Relaxed point defects in OsTe2 (Pa-3)

Each is one defect in a periodic cell, named by the atoms that it adds and removes. Nearby atoms may have rearranged, and its site needn't be the most stable one. Unless it was free, the lattice is the bulk crystal's, which may come from another functional.

One Os vacancy (Os15Te32, charge +4), loosely relaxed in r2SCAN+rVV10:
47
Lattice="6.4182 -6.4182 -6.4182 6.4182 6.4182 -6.4182 6.4182 -6.4182 6.4182" pbc="T T T"
Te 13.644 -0.889 -10.409
Te 10.431 -2.404 -8.817
Te 12.012 0.807 -8.816
Te 7.336 3.894 -7.259
Te 15.211 -5.583 -7.241
Te 13.627 -2.385 -7.223
Te 8.83 0.785 -7.211
Os 9.585 -3.245 -6.438
Os 16.018 -3.223 -6.423
Os 6.421 -0.001 -6.421
Os 12.835 -0.003 -6.426
Te 12.023 -4.044 -5.599
Te 10.457 -0.843 -5.597
Te 5.611 2.395 -5.593
Te 16.809 -7.218 -5.54
Te 13.633 -7.225 -4.022
Te 8.811 -4.042 -4.032
Te 15.224 -4.032 -4.01
Te 7.246 -0.826 -4.032
Te 8.837 2.379 -4.017
Os 6.409 -3.241 -3.258
Os 9.594 -6.431 -3.234
Os 16.036 -6.423 -3.205
Os 12.844 -3.178 -3.175
Os 3.221 -0.002 -3.222
Os 9.665 0.008 -3.188
Os 6.429 3.2 -3.21
Te 10.42 -8.802 -2.406
Te 12.014 -5.595 -2.392
Te 4.03 -2.392 -2.413
Te 10.441 -2.385 -2.393
Te 5.624 0.806 -2.407
Te 2.45 0.799 -0.887
Te 13.643 -8.815 -0.838
Te 8.797 -5.578 -0.828
Te 7.23 -2.377 -0.832
Os 3.235 -3.197 0.001
Os 9.665 -3.172 0.016
Os 6.418 -0.002 -0.005
Te 11.919 -10.316 0.826
Te 10.429 -7.205 0.782
Te 5.627 -4.038 0.792
Te 4.043 -0.837 0.816
Te 7.245 -7.228 2.383
Te 8.824 -4.022 2.393
Os 6.407 -3.201 3.195
Te 5.618 -5.531 3.98

One Os vacancy (Os15Te32, charge -2), loosely relaxed in r2SCAN+rVV10:
47
Lattice="6.4182 -6.4182 -6.4182 6.4182 6.4182 -6.4182 6.4182 -6.4182 6.4182" pbc="T T T"
Te 13.656 -0.868 -10.472
Os 12.839 -3.225 -9.61
Te 10.441 -2.391 -8.815
Te 12.032 0.803 -8.838
Te 15.248 -5.603 -7.218
Te 13.64 -2.376 -7.235
Te 8.806 0.81 -7.236
Te 7.264 4.075 -7.239
Os 9.642 -3.218 -6.425
Os 9.632 3.179 -6.432
Te 16.882 -7.255 -5.564
Te 12.028 -4.035 -5.602
Te 10.441 -0.829 -5.61
Te 5.633 2.412 -5.623
Te 13.646 -7.243 -4.023
Te 8.808 -4.041 -4.036
Te 15.234 -4.037 -4.034
Te 7.231 -0.832 -4.031
Te 8.814 2.373 -4.032
Os 9.629 -6.417 -3.201
Os 16.019 -6.426 -3.207
Os 6.411 -3.2 -3.216
Os 12.852 -3.224 -3.21
Os 3.241 0.006 -3.226
Os 9.627 -0.002 -3.228
Te 10.444 -8.795 -2.401
Te 12.024 -5.587 -2.398
Te 4.025 -2.386 -2.398
Te 10.457 -2.374 -2.392
Te 5.613 0.819 -2.398
Te 2.377 0.833 -0.868
Te 13.622 -8.831 -0.799
Te 8.817 -5.59 -0.82
Te 7.228 -2.382 -0.824
Os 9.617 -9.611 -0.007
Os 6.421 -6.411 0.001
Os 12.831 -6.42 -0.004
Os 9.616 -3.201 -0.009
Os 6.414 -0.002 0.002
Te 11.986 -10.491 0.815
Te 10.439 -7.243 0.803
Te 5.611 -4.033 0.814
Te 3.998 -0.83 0.79
Te 7.224 -7.224 2.417
Te 8.818 -4.03 2.381
Os 6.423 -3.2 3.189
Te 5.599 -5.555 4.05

One Os vacancy (Os15Te32, charge -1, atomic moments summing to 0.9 μB), relaxed in r2SCAN+rVV10:
47
Lattice="6.4182 -6.4182 -6.4182 6.4182 6.4182 -6.4182 6.4182 -6.4182 6.4182" pbc="T T T"
Te 13.658 -0.878 -10.461
Te 10.439 -2.39 -8.817
Te 12.024 0.803 -8.835
Te 15.245 -5.602 -7.221
Te 13.648 -2.385 -7.23
Te 8.813 0.819 -7.233
Te 7.262 4.049 -7.225
Os 9.641 -3.215 -6.424
Os 6.419 0.002 -6.42
Os 12.835 -0.002 -6.423
Os 9.634 3.196 -6.429
Te 16.862 -7.252 -5.568
Te 12.027 -4.035 -5.597
Te 10.44 -0.828 -5.609
Te 5.619 2.406 -5.608
Te 13.645 -7.236 -4.027
Te 8.814 -4.046 -4.039
Te 15.23 -4.033 -4.03
Te 7.239 -0.834 -4.031
Te 8.816 2.378 -4.032
Os 9.616 -6.425 -3.207
Os 16.019 -6.422 -3.203
Os 6.415 -3.216 -3.227
Os 12.844 -3.208 -3.195
Os 3.233 0 -3.226
Os 9.638 0.005 -3.224
Os 6.418 3.191 -3.194
Te 10.442 -8.798 -2.399
Te 12.016 -5.59 -2.394
Te 4.026 -2.39 -2.404
Te 10.444 -2.372 -2.391
Te 5.607 0.811 -2.399
Te 2.391 0.831 -0.861
Te 13.636 -8.821 -0.816
Te 8.812 -5.594 -0.82
Te 7.228 -2.382 -0.827
Os 9.626 -9.618 -0.003
Os 9.616 -3.208 -0.008
Os 6.419 0.001 -0.004
Te 11.996 -10.468 0.801
Te 10.442 -7.24 0.803
Te 5.61 -4.036 0.807
Te 4.012 -0.819 0.791
Te 7.228 -7.227 2.407
Te 8.819 -4.033 2.385
Os 6.424 -3.199 3.192
Te 5.595 -5.548 4.036

One Te vacancy (Os16Te31, charge +2), loosely relaxed in r2SCAN+rVV10:
47
Lattice="6.4182 -6.4182 -6.4182 6.4182 6.4182 -6.4182 6.4182 -6.4182 6.4182" pbc="T T T"
Os 12.826 -3.207 -9.622
Te 10.45 -2.371 -8.833
Te 8.816 -5.579 -7.188
Te 13.652 -2.387 -7.223
Te 8.811 0.826 -7.232
Te 7.234 4.032 -7.224
Os 9.652 -3.15 -6.524
Os 6.423 -6.419 -6.416
Os 6.421 -0.002 -6.421
Os 9.631 3.203 -6.443
Te 5.658 -4.03 -5.594
Te 11.997 -4.043 -5.623
Te 10.455 -0.815 -5.644
Te 7.258 -7.2 -4.023
Te 13.654 -7.237 -4.031
Te 15.219 -4.04 -4.038
Te 7.217 -0.856 -4.038
Te 13.649 -0.824 -4.03
Te 8.807 2.367 -4.037
Os 9.689 -6.522 -3.181
Os 16.043 -6.436 -3.214
Os 6.317 -3.183 -3.154
Os 12.753 -3.211 -3.214
Os 9.623 -0.087 -3.227
Os 3.224 -0.011 -3.209
Te 10.45 -8.83 -2.396
Te 5.586 -5.585 -2.381
Te 12.032 -5.635 -2.382
Te 4.01 -2.379 -2.387
Te 10.46 -2.373 -2.384
Te 5.612 0.827 -2.399
Te 13.658 -8.782 -0.843
Te 8.804 -5.618 -0.846
Te 7.198 -2.37 -0.811
Te 8.812 0.815 -0.822
Os 9.62 -3.211 -0.09
Os 9.636 -9.624 -0.022
Os 6.419 -6.42 -0.005
Os 6.419 -0.002 0.001
Te 10.443 -7.238 0.806
Te 5.612 -4.039 0.814
Te 12.026 -4.034 0.801
Te 4.037 -0.848 0.821
Te 10.439 -0.817 0.808
Te 8.803 -4.035 2.374
Os 6.403 -3.209 3.2
Te 5.617 -5.601 4.019

One Te vacancy (Os16Te31, charge +1, atomic moments summing to 0.8 μB), loosely relaxed in r2SCAN+rVV10:
47
Lattice="6.4182 -6.4182 -6.4182 6.4182 6.4182 -6.4182 6.4182 -6.4182 6.4182" pbc="T T T"
Os 12.831 -3.206 -9.623
Te 10.45 -2.37 -8.831
Te 8.822 -5.573 -7.19
Te 13.653 -2.387 -7.221
Te 8.812 0.83 -7.235
Os 9.655 -3.14 -6.512
Os 6.43 -6.412 -6.414
Os 12.839 -6.41 -6.417
Os 6.422 0.001 -6.416
Os 9.625 3.206 -6.433
Te 5.659 -4.027 -5.589
Te 12 -4.036 -5.612
Te 10.457 -0.803 -5.64
Te 7.259 -7.195 -4.021
Te 13.657 -7.238 -4.031
Te 15.228 -4.037 -4.039
Te 7.231 -0.853 -4.032
Te 13.645 -0.832 -4.021
Te 8.807 2.373 -4.035
Os 9.692 -6.51 -3.184
Os 16.047 -6.429 -3.216
Os 12.795 -3.228 -3.223
Os 3.223 -0.012 -3.204
Os 9.618 -0.043 -3.234
Os 6.328 -3.18 -3.147
Te 10.343 -2.489 -2.499
Te 10.453 -8.826 -2.399
Te 5.589 -5.583 -2.377
Te 12.039 -5.628 -2.381
Te 4.009 -2.385 -2.383
Te 5.612 0.827 -2.399
Te 12.021 0.809 -2.394
Te 13.657 -8.781 -0.84
Te 8.814 -5.607 -0.844
Te 7.198 -2.368 -0.8
Te 13.638 -2.381 -0.818
Te 8.821 0.812 -0.828
Os 9.64 -9.627 -0.021
Os 6.427 -6.417 -0.002
Os 9.607 -3.221 -0.045
Te 10.443 -7.24 0.807
Te 5.608 -4.038 0.817
Te 12.017 -4.028 0.8
Te 4.041 -0.844 0.82
Te 10.448 -0.832 0.798
Te 8.809 -4.039 2.385
Os 6.41 -3.21 3.202

One interstitial Os atom (Os17Te32, charge +2, atomic moments summing to 1.6 μB), loosely relaxed in r2SCAN+rVV10:
49
Lattice="6.4182 -6.4182 -6.4182 6.4182 6.4182 -6.4182 6.4182 -6.4182 6.4182" pbc="T T T"
Te 13.681 -0.858 -10.425
Te 10.486 -2.37 -8.876
Te 12.038 0.788 -8.8
Te 13.628 -2.364 -7.267
Te 8.829 0.849 -7.247
Te 7.241 4.008 -7.217
Os 9.745 -3.108 -6.477
Os 6.42 -6.41 -6.39
Os 15.956 -3.206 -6.439
Os 7.578 -4.062 -5.775
Te 12.032 -4.041 -5.591
Te 10.481 -0.778 -5.608
Te 5.602 2.383 -5.593
Te 13.656 -7.231 -4.078
Te 7.242 -0.841 -4.055
Te 15.143 -4.044 -4.015
Te 13.657 -0.825 -4.033
Te 8.821 2.371 -4.043
Te 8.939 -4.086 -3.722
Os 6.44 -3.274 -3.258
Os 9.669 -6.472 -3.158
Os 16.045 -6.419 -3.228
Os 12.839 -3.198 -3.19
Os 9.633 -0.007 -3.217
Os 6.428 3.197 -3.23
Te 10.444 -8.845 -2.398
Te 12.043 -5.598 -2.39
Te 4.018 -2.409 -2.415
Te 5.619 0.806 -2.424
Te 10.54 -2.287 -2.316
Te 13.732 -8.608 -1.024
Te 2.452 0.672 -0.884
Te 8.83 -5.62 -0.774
Te 7.237 -2.383 -0.836
Te 8.77 0.822 -0.844
Os 6.426 -6.418 -0.005
Os 12.841 -6.39 -0.019
Os 3.23 -3.206 -0.01
Os 9.641 -3.208 0.002
Os 6.405 -0.006 -0.028
Te 10.461 -7.258 0.798
Te 5.61 -4.043 0.798
Te 10.41 -0.85 0.815
Te 4.058 -0.861 0.861
Te 11.596 -10.627 0.978
Te 8.815 -4.047 2.375
Os 9.646 -6.445 3.173
Os 6.425 -3.2 3.156
Te 5.615 -5.565 4.011

One interstitial Os atom (Os17Te32, charge +4), loosely relaxed in r2SCAN+rVV10:
49
Lattice="6.4182 -6.4182 -6.4182 6.4182 6.4182 -6.4182 6.4182 -6.4182 6.4182" pbc="T T T"
Te 13.681 -0.856 -10.406
Te 10.472 -2.38 -8.881
Te 12.037 0.785 -8.797
Te 13.62 -2.366 -7.268
Te 8.833 0.84 -7.246
Te 7.247 4.009 -7.212
Os 9.698 -3.161 -6.476
Os 6.44 -6.357 -6.386
Os 15.939 -3.199 -6.445
Os 12.839 -0.007 -6.421
Os 7.558 -4.112 -5.733
Te 12.035 -4.051 -5.591
Te 10.469 -0.789 -5.621
Te 5.608 2.388 -5.604
Te 13.648 -7.226 -4.065
Te 15.136 -4.033 -4
Te 7.247 -0.831 -4.047
Te 8.823 2.374 -4.045
Te 8.968 -4.07 -3.692
Os 6.452 -3.286 -3.293
Os 9.669 -6.465 -3.17
Os 16.052 -6.413 -3.238
Os 12.829 -3.184 -3.191
Os 9.641 -0.008 -3.221
Os 6.423 3.198 -3.232
Te 10.434 -8.84 -2.408
Te 12.049 -5.595 -2.388
Te 4.014 -2.406 -2.419
Te 5.633 0.8 -2.427
Te 10.543 -2.276 -2.319
Te 13.714 -8.639 -0.988
Te 2.511 0.677 -0.897
Te 8.771 0.82 -0.85
Te 8.824 -5.621 -0.775
Te 7.235 -2.387 -0.836
Os 12.846 -6.407 -0.015
Os 3.233 -3.207 -0.016
Os 9.647 -3.204 -0.011
Os 6.409 -0.014 -0.026
Te 10.453 -7.244 0.785
Te 5.619 -4.041 0.794
Te 10.406 -0.841 0.807
Te 4.061 -0.869 0.854
Te 11.558 -10.596 0.982
Te 7.241 -7.236 2.386
Te 8.818 -4.04 2.369
Os 9.658 -6.439 3.164
Os 6.429 -3.198 3.179
Te 5.623 -5.567 4.001

One interstitial Os atom (Os17Te32, charge +3, atomic moments summing to 0.9 μB), loosely relaxed in r2SCAN+rVV10:
49
Lattice="6.4182 -6.4182 -6.4182 6.4182 6.4182 -6.4182 6.4182 -6.4182 6.4182" pbc="T T T"
Te 13.669 -0.854 -10.409
Te 10.476 -2.375 -8.875
Te 12.032 0.783 -8.795
Te 13.615 -2.369 -7.265
Te 8.832 0.84 -7.242
Te 7.249 4.008 -7.212
Os 9.734 -3.145 -6.471
Os 6.423 -6.377 -6.391
Os 15.943 -3.197 -6.444
Os 7.537 -4.107 -5.754
Te 12.039 -4.046 -5.587
Te 10.475 -0.787 -5.613
Te 5.609 2.387 -5.601
Te 13.649 -7.228 -4.068
Te 7.255 -0.842 -4.053
Te 15.137 -4.036 -4.004
Te 8.824 2.372 -4.04
Te 8.977 -4.055 -3.743
Os 6.456 -3.285 -3.282
Os 9.661 -6.46 -3.173
Os 16.042 -6.418 -3.229
Os 12.838 -3.191 -3.185
Os 9.646 -0.005 -3.211
Os 6.423 3.195 -3.234
Te 10.439 -8.836 -2.402
Te 12.041 -5.597 -2.388
Te 4.018 -2.412 -2.42
Te 5.629 0.8 -2.43
Te 10.546 -2.28 -2.31
Te 13.736 -8.637 -0.997
Te 2.49 0.682 -0.897
Te 8.826 -5.614 -0.781
Te 7.242 -2.384 -0.84
Te 8.766 0.829 -0.846
Os 6.425 -6.42 -0.003
Os 12.842 -6.402 -0.013
Os 3.232 -3.207 -0.009
Os 9.647 -3.205 0.002
Os 6.407 -0.011 -0.029
Te 10.456 -7.246 0.785
Te 5.62 -4.039 0.789
Te 10.4 -0.84 0.813
Te 4.056 -0.861 0.85
Te 11.557 -10.623 0.996
Te 7.24 -7.24 2.388
Te 8.816 -4.042 2.375
Os 9.655 -6.446 3.165
Os 6.423 -3.201 3.164
Te 5.626 -5.564 4.003

One interstitial Os atom (Os17Te32, charge +5, atomic moments summing to 0.9 μB), loosely relaxed in r2SCAN+rVV10:
49
Lattice="6.4182 -6.4182 -6.4182 6.4182 6.4182 -6.4182 6.4182 -6.4182 6.4182" pbc="T T T"
Te 13.684 -0.87 -10.389
Te 10.463 -2.379 -8.872
Te 12.05 0.778 -8.782
Te 13.602 -2.362 -7.272
Te 8.836 0.837 -7.247
Te 7.256 4.018 -7.202
Os 6.46 -6.323 -6.355
Os 9.66 -3.186 -6.448
Os 15.914 -3.202 -6.442
Os 7.455 -4.116 -5.697
Te 12.038 -4.045 -5.589
Te 10.477 -0.794 -5.63
Te 5.609 2.385 -5.609
Te 13.656 -7.22 -4.069
Te 7.262 -0.825 -4.059
Te 15.115 -4.011 -3.978
Te 8.824 2.374 -4.046
Te 9.055 -4.082 -3.775
Os 16.08 -6.378 -3.257
Os 6.475 -3.3 -3.325
Os 9.677 -6.477 -3.176
Os 12.818 -3.178 -3.179
Os 9.653 -0.014 -3.229
Os 6.415 3.188 -3.229
Te 10.434 -8.851 -2.403
Te 12.048 -5.595 -2.389
Te 4.024 -2.402 -2.408
Te 5.632 0.79 -2.433
Te 10.538 -2.27 -2.309
Te 13.71 -8.654 -0.995
Te 2.546 0.71 -0.887
Te 8.768 0.816 -0.869
Te 8.834 -5.614 -0.788
Te 7.239 -2.385 -0.847
Os 6.43 -6.421 -0.001
Os 12.844 -6.41 -0.024
Os 3.24 -3.209 -0.015
Os 9.648 -3.203 -0.016
Os 6.418 -0.004 -0.03
Te 10.448 -7.244 0.783
Te 5.623 -4.041 0.79
Te 10.406 -0.848 0.796
Te 4.073 -0.875 0.854
Te 11.466 -10.622 1.037
Te 7.233 -7.232 2.39
Te 8.822 -4.042 2.368
Os 9.653 -6.443 3.168
Os 6.436 -3.199 3.167
Te 5.629 -5.557 4.003

One interstitial Te atom (Os16Te33, charge +4), loosely relaxed in r2SCAN+rVV10:
49
Lattice="6.4182 -6.4182 -6.4182 6.4182 6.4182 -6.4182 6.4182 -6.4182 6.4182" pbc="T T T"
Te 10.503 -2.385 -8.861
Te 13.644 -2.383 -7.242
Te 8.879 0.901 -7.242
Te 7.246 4.046 -7.206
Os 6.471 0.05 -6.459
Os 6.474 -6.362 -6.381
Os 15.967 -3.256 -6.405
Os 9.618 -3.229 -6.427
Os 12.859 -0.031 -6.377
Te 7.128 -3.83 -5.836
Te 12.038 -4.04 -5.632
Te 10.459 -0.82 -5.606
Te 5.627 2.369 -5.604
Te 13.678 -7.189 -4.154
Te 7.283 -0.815 -4.059
Te 7.283 -7.27 -3.995
Te 15.032 -3.941 -3.96
Te 8.851 2.39 -4.03
Te 9.035 -4.083 -3.808
Os 16.105 -6.344 -3.281
Os 3.262 -0.027 -3.257
Os 9.69 -6.471 -3.181
Os 6.47 -3.254 -3.248
Os 12.775 -3.167 -3.172
Os 9.653 0.012 -3.214
Os 6.443 3.201 -3.224
Te 10.473 -8.852 -2.367
Te 12.046 -5.572 -2.401
Te 4.041 -2.378 -2.394
Te 5.642 0.808 -2.449
Te 5.699 -5.638 -2.277
Te 10.496 -2.282 -2.326
Te 13.862 -8.391 -1.278
Te 2.549 0.715 -0.901
Te 8.774 0.8 -0.861
Te 8.854 -5.677 -0.778
Te 7.241 -2.412 -0.847
Os 6.418 -0.001 -0.063
Os 9.639 -3.28 -0.03
Os 3.252 -3.187 -0.01
Te 10.513 -7.311 0.79
Te 5.621 -4.053 0.799
Te 10.422 -0.989 0.751
Te 4.072 -0.86 0.846
Te 11.151 -11.074 1.41
Te 8.837 -4.061 2.346
Te 7.241 -7.216 2.42
Os 6.466 -3.194 3.123
Te 5.638 -5.535 4.03

One interstitial Te atom (Os16Te33, charge +5, atomic moments summing to 0.8 μB), loosely relaxed in r2SCAN+rVV10:
49
Lattice="6.4182 -6.4182 -6.4182 6.4182 6.4182 -6.4182 6.4182 -6.4182 6.4182" pbc="T T T"
Te 10.493 -2.384 -8.872
Te 13.64 -2.377 -7.24
Te 8.889 0.893 -7.248
Te 7.244 4.048 -7.206
Os 6.472 0.053 -6.464
Os 6.469 -6.345 -6.377
Os 9.622 -3.226 -6.432
Os 15.956 -3.25 -6.402
Os 12.857 -0.022 -6.379
Te 7.156 -3.864 -5.804
Te 12.04 -4.039 -5.633
Te 10.457 -0.818 -5.603
Te 5.628 2.375 -5.6
Te 13.677 -7.182 -4.139
Te 7.275 -0.81 -4.06
Te 7.296 -7.274 -3.998
Te 15.029 -3.924 -3.957
Te 8.845 2.384 -4.036
Te 9.056 -4.094 -3.798
Os 16.141 -6.314 -3.318
Os 6.47 -3.27 -3.269
Os 3.265 -0.026 -3.255
Os 9.697 -6.481 -3.17
Os 12.773 -3.161 -3.175
Os 9.644 0.006 -3.21
Os 6.444 3.204 -3.222
Te 10.458 -8.866 -2.37
Te 12.045 -5.565 -2.402
Te 4.043 -2.379 -2.395
Te 5.643 0.812 -2.449
Te 5.723 -5.653 -2.286
Te 10.501 -2.281 -2.329
Te 13.804 -8.422 -1.241
Te 2.564 0.71 -0.899
Te 8.764 0.812 -0.867
Te 8.856 -5.674 -0.773
Te 7.235 -2.415 -0.843
Os 6.42 -0.007 -0.059
Os 9.643 -3.274 -0.029
Os 3.25 -3.188 -0.012
Te 10.41 -0.978 0.726
Te 10.508 -7.305 0.79
Te 5.618 -4.05 0.794
Te 4.075 -0.865 0.852
Te 11.14 -11.082 1.425
Te 8.835 -4.058 2.347
Te 7.246 -7.213 2.415
Os 6.466 -3.191 3.123
Te 5.636 -5.536 4.02

Os in place of one Te atom (Os17Te31, charge +2), loosely relaxed in r2SCAN+rVV10:
48
Lattice="6.4182 -6.4182 -6.4182 6.4182 6.4182 -6.4182 6.4182 -6.4182 6.4182" pbc="T T T"
Te 13.623 -0.807 -10.47
Te 10.445 -2.377 -8.791
Te 12.029 0.802 -8.817
Te 13.64 -2.403 -7.231
Te 8.812 0.809 -7.235
Os 16.043 -3.213 -6.409
Os 12.832 -0.015 -6.434
Os 9.626 3.198 -6.403
Os 9.532 -3.292 -6.204
Te 12.019 -4.062 -5.578
Te 10.437 -0.822 -5.598
Te 5.604 2.379 -5.604
Te 7.264 -0.829 -4.056
Te 13.646 -7.251 -4.033
Te 15.252 -4.032 -4.02
Te 13.651 -0.831 -4.027
Te 8.814 2.396 -4.023
Os 8.893 -3.926 -3.942
Os 9.539 -6.156 -3.311
Os 6.64 -3.303 -3.29
Os 16.045 -6.405 -3.212
Os 12.864 -3.226 -3.216
Os 9.623 0.018 -3.223
Os 6.433 3.202 -3.21
Te 10.446 -8.801 -2.405
Te 12.042 -5.593 -2.4
Te 4.041 -2.385 -2.387
Te 10.407 -2.437 -2.427
Te 5.615 0.805 -2.412
Te 12.018 0.806 -2.413
Te 13.625 -8.814 -0.811
Te 8.789 -5.566 -0.82
Te 7.239 -2.395 -0.806
Te 13.644 -2.408 -0.817
Te 2.368 0.782 -0.815
Te 8.812 0.822 -0.822
Os 12.828 -6.438 -0.008
Os 9.624 -3.224 0.028
Os 6.404 -0.009 -0.014
Os 12.82 -0.027 -0.021
Te 12.03 -10.491 0.773
Te 10.431 -7.248 0.799
Te 5.602 -4.044 0.806
Te 4.017 -0.822 0.788
Te 10.429 -0.833 0.803
Te 8.83 -4.032 2.416
Os 9.63 -6.407 3.201
Os 6.432 -3.214 3.204

Os in place of one Te atom (Os17Te31, charge +3, atomic moments summing to 0.8 μB), loosely relaxed in r2SCAN+rVV10:
48
Lattice="6.4182 -6.4182 -6.4182 6.4182 6.4182 -6.4182 6.4182 -6.4182 6.4182" pbc="T T T"
Te 13.596 -0.887 -10.381
Te 10.413 -2.408 -8.794
Te 11.998 0.787 -8.791
Te 15.23 -5.594 -7.236
Te 13.606 -2.406 -7.214
Te 8.814 0.811 -7.232
Te 7.242 4.042 -7.206
Os 16.003 -3.197 -6.43
Os 12.821 -0.007 -6.417
Os 9.629 3.198 -6.418
Os 6.531 -6.303 -6.306
Os 9.51 -3.316 -6.228
Te 16.864 -7.226 -5.598
Te 11.991 -4.069 -5.565
Te 10.438 -0.837 -5.587
Os 8.256 -4.576 -4.576
Te 7.278 -0.853 -4.064
Te 13.64 -7.247 -4.025
Te 15.216 -4.035 -4.017
Te 13.651 -0.829 -4.024
Te 8.817 2.372 -4.028
Os 9.522 -6.227 -3.329
Os 6.603 -3.325 -3.32
Os 16.038 -6.418 -3.207
Os 12.816 -3.206 -3.201
Os 9.639 -0.019 -3.194
Os 6.415 3.162 -3.197
Te 10.414 -8.791 -2.428
Te 12.01 -5.58 -2.4
Te 4.037 -2.408 -2.421
Te 10.419 -2.408 -2.412
Te 5.629 0.776 -2.418
Te 2.452 0.771 -0.889
Te 13.606 -8.778 -0.836
Te 8.782 -5.557 -0.848
Te 7.238 -2.389 -0.829
Os 12.828 -6.408 -0.017
Os 9.636 -3.204 -0.02
Os 6.418 -0.016 -0.01
Te 11.949 -10.397 0.76
Te 10.423 -7.226 0.769
Te 5.604 -4.039 0.808
Te 12.019 -4.027 0.813
Te 4.043 -0.844 0.77
Te 8.818 -4.031 2.378
Os 9.641 -6.424 3.166
Os 6.419 -3.209 3.207
Te 5.627 -5.596 4.032

Te in place of one Os atom (Os15Te33, charge +2), relaxed in r2SCAN+rVV10:
48
Lattice="6.4182 -6.4182 -6.4182 6.4182 6.4182 -6.4182 6.4182 -6.4182 6.4182" pbc="T T T"
Te 13.711 -0.936 -10.228
Te 10.434 -2.401 -8.81
Te 11.997 0.822 -8.817
Te 7.308 3.797 -7.3
Te 15.223 -5.583 -7.245
Te 13.612 -2.402 -7.212
Te 8.823 0.78 -7.214
Os 9.637 -3.206 -6.424
Os 16.004 -3.19 -6.422
Os 12.83 -0.006 -6.424
Os 9.649 3.176 -6.429
Te 12.013 -4.052 -5.608
Te 10.442 -0.838 -5.608
Te 16.626 -7.322 -5.509
Te 13.61 -7.219 -4.013
Te 8.808 -4.043 -4.031
Te 15.215 -4.041 -4.024
Te 7.23 -0.845 -4.041
Te 13.662 -0.839 -4.032
Te 8.806 2.365 -4.034
Os 12.836 -9.59 -3.244
Os 9.634 -6.425 -3.201
Os 16.011 -6.424 -3.179
Os 6.403 -3.207 -3.206
Os 12.832 -3.228 -3.232
Os 9.604 -0.01 -3.235
Os 6.401 3.156 -3.19
Te 10.43 -8.799 -2.398
Te 12.008 -5.59 -2.394
Te 4.021 -2.394 -2.408
Te 10.431 -2.391 -2.402
Te 5.632 0.784 -2.42
Te 13.658 -8.795 -0.852
Te 2.616 0.888 -0.925
Te 8.8 -5.596 -0.827
Te 7.223 -2.383 -0.83
Os 12.83 -6.424 -0.008
Os 9.599 -3.227 -0.009
Os 6.413 -0.007 -0.007
Te 12.828 -0.009 -0.01
Te 10.419 -7.214 0.778
Te 11.996 -4.055 0.835
Te 5.624 -4.03 0.777
Te 4.021 -0.85 0.809
Te 11.927 -10.232 0.861
Te 8.803 -4.034 2.377
Os 9.65 -6.428 3.162
Te 5.526 -5.498 3.793

Te in place of one Os atom (Os15Te33, charge +4), loosely relaxed in r2SCAN+rVV10:
48
Lattice="6.4182 -6.4182 -6.4182 6.4182 6.4182 -6.4182 6.4182 -6.4182 6.4182" pbc="T T T"
Te 13.729 -0.92 -10.201
Os 9.628 0.001 -9.602
Te 10.446 -2.397 -8.808
Te 7.319 3.806 -7.305
Te 15.226 -5.585 -7.24
Te 7.248 -2.379 -7.244
Te 13.628 -2.402 -7.201
Te 8.832 0.787 -7.212
Os 9.642 -3.217 -6.412
Os 16.029 -3.208 -6.421
Os 6.421 -0.003 -6.419
Os 12.838 -0.004 -6.419
Te 6.42 6.415 -6.419
Te 12.029 -4.051 -5.601
Te 10.448 -0.84 -5.609
Te 16.63 -7.323 -5.508
Te 13.621 -7.227 -4.005
Te 8.823 -4.03 -4.021
Te 15.225 -4.039 -4.017
Te 7.245 -0.824 -4.033
Te 13.667 -0.844 -4.038
Te 8.822 2.373 -4.031
Os 12.847 -9.614 -3.21
Os 9.631 -6.416 -3.205
Os 6.425 -3.196 -3.204
Os 12.832 -3.23 -3.218
Os 9.628 -0.01 -3.215
Os 6.411 3.187 -3.21
Te 10.436 -8.799 -2.39
Te 5.592 -5.583 -2.383
Te 12.014 -5.602 -2.387
Te 4.032 -2.389 -2.404
Te 10.439 -2.392 -2.393
Te 5.637 0.801 -2.415
Te 2.629 0.894 -0.915
Te 8.811 -5.588 -0.81
Te 7.228 -2.376 -0.822
Os 3.23 -3.22 0.001
Os 9.614 -3.211 -0.007
Os 6.42 -0.004 -0.001
Te 10.429 -7.215 0.789
Te 5.631 -4.025 0.781
Te 12.009 -4.046 0.823
Te 4.032 -0.842 0.82
Te 11.94 -10.233 0.883
Te 8.813 -4.031 2.389
Os 9.632 -6.429 3.18
Te 5.531 -5.508 3.78

Te in place of one Os atom (Os15Te33, charge +3, atomic moments summing to 0.8 μB), loosely relaxed in r2SCAN+rVV10:
48
Lattice="6.4182 -6.4182 -6.4182 6.4182 6.4182 -6.4182 6.4182 -6.4182 6.4182" pbc="T T T"
Te 13.729 -0.924 -10.215
Os 9.61 -0.002 -9.6
Te 10.443 -2.396 -8.807
Te 12.005 0.825 -8.809
Te 7.32 3.809 -7.296
Te 15.232 -5.579 -7.233
Te 13.628 -2.398 -7.203
Te 8.831 0.784 -7.213
Os 9.646 -3.202 -6.412
Os 16.024 -3.192 -6.417
Os 6.42 -0.004 -6.421
Os 12.838 -0.005 -6.421
Te 12.027 -4.047 -5.599
Te 10.449 -0.83 -5.601
Te 5.593 2.372 -5.585
Te 16.636 -7.326 -5.507
Te 13.617 -7.226 -4.007
Te 8.817 -4.041 -4.028
Te 15.226 -4.037 -4.018
Te 7.238 -0.837 -4.033
Te 8.817 2.373 -4.031
Os 12.849 -9.606 -3.226
Os 9.642 -6.422 -3.201
Os 6.42 -3.203 -3.195
Os 12.84 -3.222 -3.222
Os 9.614 -0.006 -3.219
Os 6.411 3.177 -3.194
Te 10.442 -8.801 -2.391
Te 12.019 -5.59 -2.39
Te 4.032 -2.39 -2.403
Te 10.438 -2.389 -2.397
Te 5.641 0.798 -2.413
Te 2.624 0.901 -0.913
Te 13.666 -8.8 -0.835
Te 8.809 -5.595 -0.818
Te 7.232 -2.377 -0.818
Os 3.237 -3.234 -0.004
Os 9.614 -3.223 -0.009
Te 0.002 -0.002 -0.001
Os 6.42 -0.003 0
Te 10.429 -7.21 0.791
Te 5.632 -4.03 0.783
Te 4.028 -0.847 0.814
Te 11.941 -10.233 0.88
Te 7.254 -7.252 2.386
Te 8.816 -4.032 2.384
Os 9.647 -6.425 3.18
Te 5.529 -5.505 3.793
